Relaxed point defects in BaSr4Te5 (C2/m)

Each is one defect in a periodic cell, named by the atoms that it adds and removes. Nearby atoms may have rearranged, and its site needn't be the most stable one. Unless it was free, the lattice is the bulk crystal's, which may come from another functional.

Te in place of one Sr atom (Ba5Sr19Te26, charge -4), relaxed in r2SCAN:
50
Lattice="-5.7827 0 10.2241 -7.9487 11.9819 0.0001 -7.9487 -11.9819 0.0001" pbc="T T T"
Te -2.263 -2.387 1.037
Te -2.263 2.387 1.042
Te -10.287 -4.81 1.076
Te -10.289 4.81 1.081
Te -10.284 0.006 1.688
Sr -4.433 -4.731 2.014
Sr -4.429 0.003 2.028
Sr -4.429 4.734 2.016
Sr -12.356 -2.388 2.094
Sr -12.354 2.394 2.11
Te -6.517 -7.105 3.058
Te -6.55 -2.379 3.107
Te -6.549 2.389 3.109
Te -6.506 7.118 3.053
Te -14.503 0.002 3.173
Sr -8.711 -4.751 4.068
Sr -16.661 -2.354 4.122
Sr -16.658 2.358 4.123
Sr -8.707 4.769 4.075
Sr -8.675 0.006 4.299
Te -10.813 -7.267 5.018
Te -2.979 0.001 4.956
Te -10.816 7.274 5.013
Te -10.88 -2.436 5.179
Te -10.868 2.451 5.183
Sr -12.843 4.996 6.049
Sr -12.926 -9.647 6.144
Sr -12.844 -4.986 6.051
Sr -12.932 9.65 6.14
Sr -13.375 -0.006 6.337
Te -15.056 -3.033 6.793
Te -15.043 3.023 6.793
Te -7.245 -4.675 7.048
Te -7.241 4.676 7.054
Te -7.196 0.006 7.192
Sr -9.396 -7.194 8.128
Sr -9.401 -2.388 8.148
Sr -9.408 7.186 8.125
Sr -9.402 2.391 8.151
Te -15.862 -0.007 8.349
Te -11.494 -4.753 9.143
Te -11.533 -9.497 9.184
Te -11.43 -0.002 9.157
Te -11.506 4.745 9.151
Te -11.543 9.503 9.18
Ba -14.057 2.213 10.046
Ba -14.06 -2.22 10.052
Ba -13.766 -7.144 10.187
Ba -21.564 0.004 10.222
Ba -13.768 7.141 10.188

Te in place of one Sr atom (Ba5Sr19Te26, charge +1, atomic moments summing to 0.6 μB), relaxed in r2SCAN:
50
Lattice="-5.7827 0 10.2241 -7.9487 11.9819 0.0001 -7.9487 -11.9819 0.0001" pbc="T T T"
Ba -15.871 0.003 0.02
Ba -7.956 2.395 0.01
Te -2.279 2.365 1.047
Te -10.216 4.806 1.029
Te -10.21 -4.799 1.092
Te -2.285 -2.362 1.061
Te -10.215 -0.003 1.07
Sr -12.31 -2.405 2.048
Sr -4.376 -4.785 2.074
Sr -4.358 -0.002 2.139
Sr -12.273 2.419 2.09
Sr -4.362 4.791 2.075
Te -14.432 -4.773 3.12
Te -6.539 -2.383 3.128
Te -6.477 2.396 3.123
Te -14.458 4.781 3.134
Te -14.362 -0.008 3.33
Sr -8.72 -9.577 4.078
Sr -8.671 -4.827 4.067
Sr -8.692 0.054 4.093
Sr -8.657 4.846 4.061
Sr -8.721 9.551 4.113
Te -10.824 -7.173 5.124
Te -18.781 0.001 5.116
Te -10.755 2.485 5.063
Te -10.854 7.19 5.101
Te -11.012 -2.201 5.177
Sr -12.97 -9.584 6.14
Sr -13.02 -4.792 6.143
Te -12.974 -0.002 6.109
Sr -12.935 4.785 6.109
Sr -12.984 9.582 6.13
Te -15.008 2.193 6.994
Te -7.241 -4.813 7.058
Te -15.265 -2.496 7.1
Te -7.212 -0.003 7.108
Te -7.215 4.791 7.075
Sr -9.344 -2.399 8.139
Sr -17.304 -0.055 8.149
Sr -9.345 2.422 8.094
Sr -9.38 -7.162 8.151
Sr -9.406 7.138 8.16
Te -11.573 0.01 8.871
Te -11.455 -4.786 9.148
Te -19.426 -2.4 9.168
Te -19.368 2.387 9.16
Te -11.483 4.767 9.165
Ba -13.728 -7.199 10.211
Ba -13.759 -2.405 10.191
Ba -13.738 7.198 10.21

Te in place of one Sr atom (Ba5Sr19Te26, charge -1, atomic moments summing to 0.6 μB), relaxed in r2SCAN:
50
Lattice="-5.7827 0 10.2241 -7.9487 11.9819 0.0001 -7.9487 -11.9819 0.0001" pbc="T T T"
Te -2.29 -2.4 1.033
Te -2.29 2.398 1.037
Te -10.268 -4.776 1.076
Te -10.269 4.779 1.074
Te -10.273 0.006 1.313
Sr -4.413 -4.775 2.068
Sr -12.387 -2.396 2.054
Sr -4.401 -0.001 2.053
Sr -12.388 2.4 2.054
Sr -4.413 4.777 2.068
Te -6.544 -2.401 3.122
Te -6.543 2.401 3.121
Te -14.491 -4.795 3.154
Te -14.499 0.002 3.194
Te -14.489 4.796 3.153
Sr -8.794 -9.634 4.059
Sr -8.711 -4.791 4.079
Sr -8.712 4.788 4.078
Sr -8.79 9.636 4.058
Sr -8.689 -0.002 4.153
Te -2.975 0 4.994
Te -10.844 -7.21 5.082
Te -10.858 -2.423 5.124
Te -10.857 2.418 5.123
Te -10.841 7.214 5.083
Sr -12.91 -4.891 6.094
Sr -12.934 -0.003 6.142
Sr -12.9 4.891 6.093
Sr -12.946 -9.626 6.157
Sr -12.944 9.627 6.158
Te -15.192 -2.72 6.99
Te -15.201 2.737 6.99
Te -7.256 -4.802 7.071
Te -7.23 0 7.11
Te -7.26 4.8 7.071
Te -15.804 0.019 7.867
Sr -9.36 -2.402 8.141
Sr -9.36 2.401 8.141
Sr -9.499 -7.135 8.204
Sr -9.489 7.146 8.2
Te -11.427 0 9.146
Te -11.522 -9.52 9.181
Te -11.535 -4.713 9.176
Te -11.526 4.721 9.173
Te -11.518 9.525 9.181
Ba -13.775 -7.163 10.223
Ba -13.843 -2.289 10.198
Ba -21.605 0 10.202
Ba -13.838 2.297 10.195
Ba -13.769 7.166 10.221

Te in place of one Sr atom (Ba5Sr19Te26, charge -3, atomic moments summing to 0.5 μB), relaxed in r2SCAN:
50
Lattice="-5.7827 0 10.2241 -7.9487 11.9819 0.0001 -7.9487 -11.9819 0.0001" pbc="T T T"
Te -10.283 -4.794 1.091
Te -2.259 -2.388 1.07
Te -2.257 2.391 1.073
Te -10.279 4.799 1.092
Te -10.294 0.004 1.488
Sr -4.423 -4.743 2.049
Sr -4.423 0.003 2.037
Sr -12.372 -2.397 2.074
Sr -12.37 2.405 2.078
Sr -4.421 4.747 2.051
Te -6.525 -7.14 3.106
Te -6.567 -2.39 3.084
Te -6.565 2.395 3.087
Te -6.519 7.149 3.1
Te -14.49 0.004 3.167
Sr -8.708 -4.774 4.077
Sr -8.705 4.786 4.081
Sr -16.67 -2.326 4.186
Sr -8.694 0.004 4.203
Sr -16.666 2.332 4.189
Te -3.006 0.001 4.968
Te -10.828 -7.248 5.054
Te -10.834 7.25 5.053
Te -10.863 -2.437 5.159
Te -10.86 2.447 5.159
Sr -12.944 -9.639 6.146
Sr -12.875 -4.964 6.075
Sr -12.883 4.965 6.079
Sr -12.947 9.644 6.143
Sr -13.055 0.007 6.181
Te -15.13 -3.05 6.933
Te -15.121 3.034 6.946
Te -7.252 -4.676 7.061
Te -7.222 0.004 7.143
Te -7.249 4.681 7.068
Te -15.739 -0.022 7.866
Sr -9.457 -7.106 8.179
Sr -9.38 -2.382 8.168
Sr -9.379 2.387 8.167
Sr -9.466 7.107 8.179
Te -11.519 -9.497 9.187
Te -11.535 -4.697 9.185
Te -11.423 0.003 9.161
Te -11.536 4.698 9.187
Te -11.524 9.499 9.186
Ba -14.015 -2.216 10.04
Ba -14.015 2.214 10.048
Ba -13.772 -7.146 10.213
Ba -21.58 0.002 10.206
Ba -13.773 7.15 10.211

Ba in place of one Te atom (Ba6Sr20Te24, charge +2), loosely relaxed in r2SCAN:
50
Lattice="-5.7827 0 10.2241 -7.9487 11.9819 0.0001 -7.9487 -11.9819 0.0001" pbc="T T T"
Ba -7.938 -2.408 0.009
Ba -15.866 0 0.049
Ba -7.939 2.408 0.004
Te -10.181 -4.849 0.973
Te -2.293 -2.436 1.023
Te -10.255 -0.002 1.036
Te -2.292 2.435 1.022
Te -10.18 4.85 0.973
Sr -12.257 -2.548 1.826
Sr -12.253 2.547 1.819
Sr -4.43 -4.804 2.009
Sr -4.431 4.804 2.006
Sr -4.264 -0.001 2.279
Te -14.484 -4.744 3.091
Te -6.513 -2.405 3.138
Te -6.514 2.401 3.131
Te -14.48 4.735 3.09
Sr -8.982 -9.282 4.002
Sr -8.723 -4.753 4.039
Sr -8.701 0 4.043
Sr -8.725 4.75 4.039
Sr -8.975 9.285 4.002
Ba -14.206 0.013 4.268
Te -11.003 -2.272 5.016
Te -11.01 2.266 5.014
Te -10.95 -7.062 5.091
Te -18.602 0.002 5.117
Te -10.949 7.063 5.092
Sr -13.04 -4.738 6.092
Sr -5.052 -2.4 6.106
Sr -5.055 2.401 6.103
Sr -13.038 4.736 6.092
Te -15.106 -2.255 6.929
Sr -12.449 -0.009 6.884
Te -15.109 2.26 6.932
Te -7.247 -4.812 7.01
Te -7.249 4.811 7.011
Te -7.239 0 7.061
Sr -9.372 -7.163 8.069
Sr -9.295 -2.448 8.149
Sr -17.299 0.001 8.143
Sr -9.299 2.447 8.149
Sr -9.371 7.165 8.07
Te -19.381 -2.401 9.04
Te -19.386 2.403 9.04
Te -11.48 -4.773 9.087
Te -11.48 4.775 9.086
Te -11.224 0.001 9.575
Ba -13.704 -7.224 10.137
Ba -13.704 7.227 10.137

Ba in place of one Te atom (Ba6Sr20Te24, charge +4), loosely relaxed in r2SCAN:
50
Lattice="-5.7827 0 10.2241 -7.9487 11.9819 0.0001 -7.9487 -11.9819 0.0001" pbc="T T T"
Ba -7.93 -7.141 0.049
Ba -7.934 7.144 0.058
Te -10.173 -4.757 1.088
Te -2.232 -2.332 1.137
Te -2.228 2.338 1.125
Te -10.174 4.757 1.092
Te -10.121 0.001 1.182
Sr -4.451 0.004 1.332
Sr -12.216 -7.21 2.056
Sr -12.277 -2.404 2.085
Sr -12.278 2.404 2.085
Sr -12.218 7.21 2.057
Te -14.327 -4.913 3.132
Te -14.522 0.001 3.088
Te -14.332 4.908 3.133
Te -6.261 -2.25 3.221
Te -6.249 2.235 3.224
Sr -16.368 -2.638 4.005
Sr -16.38 2.636 4.006
Sr -8.718 -4.806 4.09
Sr -8.704 -0.001 4.138
Sr -8.718 4.814 4.092
Ba -4.257 -0.023 4.853
Te -10.804 -7.29 5.116
Te -10.786 -2.404 5.09
Te -10.782 2.408 5.086
Te -10.807 7.301 5.115
Sr -13.021 0.002 5.972
Sr -12.926 -4.707 6.162
Sr -12.93 4.707 6.162
Sr -13.233 -8.987 6.394
Sr -13.24 8.98 6.403
Te -6.949 -0.003 6.98
Te -15.216 -2.32 7.063
Te -15.217 2.325 7.062
Te -15.334 -6.94 7.166
Te -15.347 6.934 7.173
Sr -9.36 -2.47 8.088
Sr -9.356 2.478 8.086
Sr -17.361 -4.668 8.215
Sr -17.367 4.665 8.217
Sr -17.124 0.001 8.458
Te -11.506 0.007 8.809
Te -19.435 -2.305 9.076
Te -19.436 2.306 9.076
Te -11.436 -4.801 9.175
Te -11.438 4.804 9.174
Ba -13.689 -2.416 10.21
Ba -21.67 0 10.212
Ba -13.691 2.42 10.214

Ba in place of one Te atom (Ba6Sr20Te24, charge -2, atomic moments summing to 0.6 μB), loosely relaxed in r2SCAN:
50
Lattice="-5.7827 0 10.2241 -7.9487 11.9819 0.0001 -7.9487 -11.9819 0.0001" pbc="T T T"
Ba -7.935 -7.17 0.009
Ba -7.92 -2.383 0.015
Ba -7.92 7.189 0.01
Ba -11.058 -0.264 0.502
Te -2.273 2.386 1.048
Te -10.227 -4.787 1.097
Te -2.261 -2.371 1.064
Te -10.222 4.852 1.097
Sr -4.473 0.009 1.961
Sr -4.364 -4.732 2.087
Sr -4.368 4.753 2.088
Sr -12.392 2.689 2.297
Sr -12.435 -2.722 2.404
Te -14.33 0.005 3.095
Te -6.557 -7.055 3.194
Te -6.492 -2.411 3.173
Te -6.501 2.41 3.169
Te -6.588 7.046 3.218
Sr -8.688 -9.548 4.018
Sr -8.735 -0.016 4.026
Sr -8.69 9.559 4.041
Sr -8.735 -4.72 4.123
Sr -8.737 4.718 4.115
Te -2.968 0.006 4.862
Te -10.832 -7.192 5.135
Te -10.82 7.204 5.131
Te -10.864 2.412 5.195
Te -10.863 -2.431 5.262
Sr -12.981 -9.581 6.146
Sr -12.981 9.586 6.14
Sr -12.988 -4.832 6.226
Sr -12.999 0.014 6.169
Sr -12.969 4.849 6.205
Te -15.191 -2.416 7.039
Te -15.146 2.492 6.956
Te -7.216 -4.762 7.108
Te -7.209 0.003 7.059
Te -7.225 4.775 7.107
Sr -17.282 0.093 7.542
Sr -17.285 -4.786 8.186
Sr -9.347 -2.396 8.191
Sr -9.348 2.392 8.17
Sr -17.271 4.786 8.181
Te -11.436 0.007 9.107
Te -11.431 -4.798 9.192
Te -19.28 -2.322 9.199
Te -19.24 2.289 9.231
Te -11.441 4.787 9.185
Ba -21.646 0.009 10.208
Ba -13.797 2.348 10.215

Ba in place of one Te atom (Ba6Sr20Te24, charge +3, atomic moments summing to 0.3 μB), loosely relaxed in r2SCAN:
50
Lattice="-5.7827 0 10.2241 -7.9487 11.9819 0.0001 -7.9487 -11.9819 0.0001" pbc="T T T"
Ba -7.938 -2.405 0.012
Ba -7.938 2.405 0.01
Te -10.157 -4.876 0.964
Te -10.286 -0.002 1.042
Te -10.157 4.876 0.963
Te -2.256 -2.416 1.056
Te -2.255 2.413 1.056
Sr -12.196 -2.606 1.81
Sr -12.192 2.605 1.804
Sr -4.429 -4.797 2.009
Sr -4.429 4.796 2.009
Sr -4.264 0 2.302
Te -14.483 -4.693 3.075
Te -6.519 -2.408 3.137
Te -6.52 2.405 3.136
Te -14.48 4.685 3.074
Sr -8.722 -4.756 4.041
Sr -8.715 -0.001 4.036
Sr -8.722 4.755 4.041
Sr -9.01 -9.242 4.062
Sr -9.002 9.247 4.06
Ba -14.16 0.016 4.226
Te -11.05 -2.239 4.997
Te -11.057 2.233 4.994
Te -10.972 -7.035 5.102
Te -18.563 0.002 5.104
Te -10.969 7.039 5.102
Sr -13.056 -4.721 6.094
Sr -5.06 -2.414 6.102
Sr -5.06 2.415 6.102
Sr -13.054 4.722 6.093
Te -15.097 -2.219 6.904
Sr -12.478 -0.006 6.922
Te -15.101 2.225 6.909
Te -7.257 -4.809 7.006
Te -7.246 0 7.041
Te -7.257 4.809 7.007
Sr -9.379 -7.147 8.071
Sr -17.294 0 8.14
Sr -9.379 7.148 8.071
Sr -9.297 -2.445 8.161
Sr -9.299 2.443 8.162
Te -11.481 -4.763 9.092
Te -19.38 -2.387 9.056
Te -19.38 2.387 9.055
Te -11.478 4.763 9.091
Te -11.208 0 9.598
Ba -13.696 -7.233 10.123
Ba -13.696 7.232 10.122
Ba -5.784 -0.001 10.183

Sr in place of one Te atom (Ba5Sr21Te24, charge +2), loosely relaxed in r2SCAN:
50
Lattice="-5.7827 0 10.2241 -7.9487 11.9819 0.0001 -7.9487 -11.9819 0.0001" pbc="T T T"
Sr -11.566 -0.004 0.791
Te -2.22 -2.385 1.043
Te -2.222 2.383 1.037
Te -10.182 -4.839 1.077
Te -10.174 4.84 1.074
Sr -4.408 -0.001 1.953
Sr -4.337 -4.7 2.092
Sr -4.339 4.698 2.091
Sr -12.438 -2.93 2.376
Sr -12.435 2.928 2.368
Te -14.182 0 3.008
Te -6.506 -2.366 3.133
Te -6.509 2.363 3.127
Te -6.603 -6.986 3.223
Te -6.605 6.984 3.227
Sr -8.687 -9.524 4.018
Sr -8.685 9.525 4.022
Sr -8.73 -4.709 4.144
Sr -8.641 -0.002 4.131
Sr -8.732 4.703 4.144
Te -2.921 -0.001 4.87
Te -10.817 -7.207 5.136
Te -10.835 -2.389 5.146
Te -10.841 2.385 5.144
Te -10.815 7.206 5.135
Sr -12.959 -9.591 6.102
Sr -12.936 -0.002 6.125
Sr -12.956 9.589 6.103
Sr -12.952 -4.867 6.202
Sr -12.951 4.865 6.199
Te -15.123 -2.412 7.008
Te -15.125 2.412 7.002
Te -7.185 -4.75 7.115
Te -7.17 -0.001 7.083
Te -7.187 4.748 7.115
Sr -17.252 0.003 7.534
Sr -17.239 -4.801 8.143
Sr -17.238 4.799 8.142
Sr -9.332 -2.394 8.162
Sr -9.335 2.391 8.158
Te -11.462 -0.004 9.109
Te -11.422 -4.817 9.178
Te -11.425 4.812 9.178
Te -19.171 -2.27 9.281
Te -19.174 2.269 9.277
Ba -13.676 -7.221 10.219
Ba -13.706 -2.398 10.209
Ba -5.783 -0.002 10.205
Ba -13.711 2.39 10.204
Ba -13.674 7.222 10.22

Sr in place of one Te atom (Ba5Sr21Te24, charge +4), loosely relaxed in r2SCAN:
50
Lattice="-5.7827 0 10.2241 -7.9487 11.9819 0.0001 -7.9487 -11.9819 0.0001" pbc="T T T"
Ba -7.92 -7.133 0.059
Ba -7.915 7.13 0.061
Te -10.159 -4.747 1.091
Te -2.211 -2.362 1.095
Te -2.213 2.359 1.101
Te -10.159 4.746 1.094
Te -10.127 0 1.155
Sr -4.381 -0.004 1.34
Sr -12.203 -7.192 2.055
Sr -12.279 -2.402 2.087
Sr -12.278 2.4 2.088
Sr -12.203 7.193 2.055
Te -14.332 -4.904 3.138
Te -14.515 0 3.104
Te -14.333 4.901 3.14
Te -6.262 -2.257 3.222
Te -6.261 2.255 3.223
Sr -16.4 -2.621 4.003
Sr -16.401 2.618 4.008
Sr -8.703 -4.798 4.092
Sr -8.77 0 4.118
Sr -8.702 4.804 4.095
Sr -4.711 0.001 4.805
Te -10.784 -7.25 5.114
Te -10.787 -2.405 5.092
Te -10.784 2.406 5.092
Te -10.786 7.252 5.115
Sr -13.016 0.001 5.99
Sr -12.929 -4.695 6.159
Sr -12.924 4.696 6.164
Sr -13.163 -8.958 6.411
Sr -13.16 8.966 6.413
Te -6.989 0.002 6.995
Te -15.216 -2.323 7.059
Te -15.213 2.326 7.059
Te -15.316 -6.946 7.168
Te -15.315 6.946 7.167
Sr -9.35 -2.482 8.088
Sr -9.349 2.481 8.088
Sr -17.344 -4.677 8.221
Sr -17.344 4.677 8.22
Sr -17.14 0.001 8.427
Te -11.481 0.001 8.835
Te -19.418 -2.32 9.1
Te -19.42 2.319 9.098
Te -11.429 -4.801 9.175
Te -11.424 4.8 9.179
Ba -13.683 -2.401 10.203
Ba -21.647 -0.001 10.222
Ba -13.681 2.404 10.203

Sr in place of one Te atom (Ba5Sr21Te24, charge +3, atomic moments summing to 0.2 μB), loosely relaxed in r2SCAN:
50
Lattice="-5.7827 0 10.2241 -7.9487 11.9819 0.0001 -7.9487 -11.9819 0.0001" pbc="T T T"
Sr -11.805 -0.002 0.751
Te -2.222 -2.396 1.046
Te -2.222 2.394 1.044
Te -10.171 -4.799 1.076
Te -10.167 4.801 1.076
Sr -4.408 -0.001 1.94
Sr -4.336 -4.705 2.095
Sr -4.336 4.703 2.094
Sr -12.453 -2.966 2.399
Sr -12.45 2.965 2.396
Te -14.159 0 3.01
Te -6.521 -2.354 3.115
Te -6.521 2.353 3.114
Te -6.619 -6.969 3.235
Te -6.62 6.968 3.238
Sr -8.699 -9.501 4.025
Sr -8.699 9.499 4.026
Sr -8.73 -4.696 4.153
Sr -8.593 -0.001 4.204
Sr -8.731 4.694 4.153
Te -2.921 -0.001 4.845
Te -10.816 -7.198 5.138
Te -10.825 -2.363 5.121
Te -10.826 2.361 5.121
Te -10.817 7.197 5.137
Sr -12.96 -9.585 6.082
Sr -12.921 -0.002 6.131
Sr -12.959 9.583 6.083
Sr -12.949 -4.871 6.207
Sr -12.949 4.869 6.207
Te -15.118 -2.397 7.018
Te -15.119 2.395 7.016
Te -7.175 -4.744 7.115
Te -7.148 -0.001 7.109
Te -7.174 4.741 7.116
Sr -17.251 0 7.489
Sr -17.221 -4.814 8.134
Sr -17.219 4.81 8.134
Sr -9.325 -2.401 8.161
Sr -9.326 2.398 8.161
Te -11.464 -0.003 9.107
Te -11.411 -4.825 9.178
Te -11.412 4.819 9.178
Te -19.147 -2.271 9.289
Te -19.148 2.268 9.288
Ba -13.684 -7.21 10.222
Ba -13.66 -2.433 10.182
Ba -5.825 -0.001 10.222
Ba -13.663 2.427 10.182
Ba -13.681 7.209 10.222
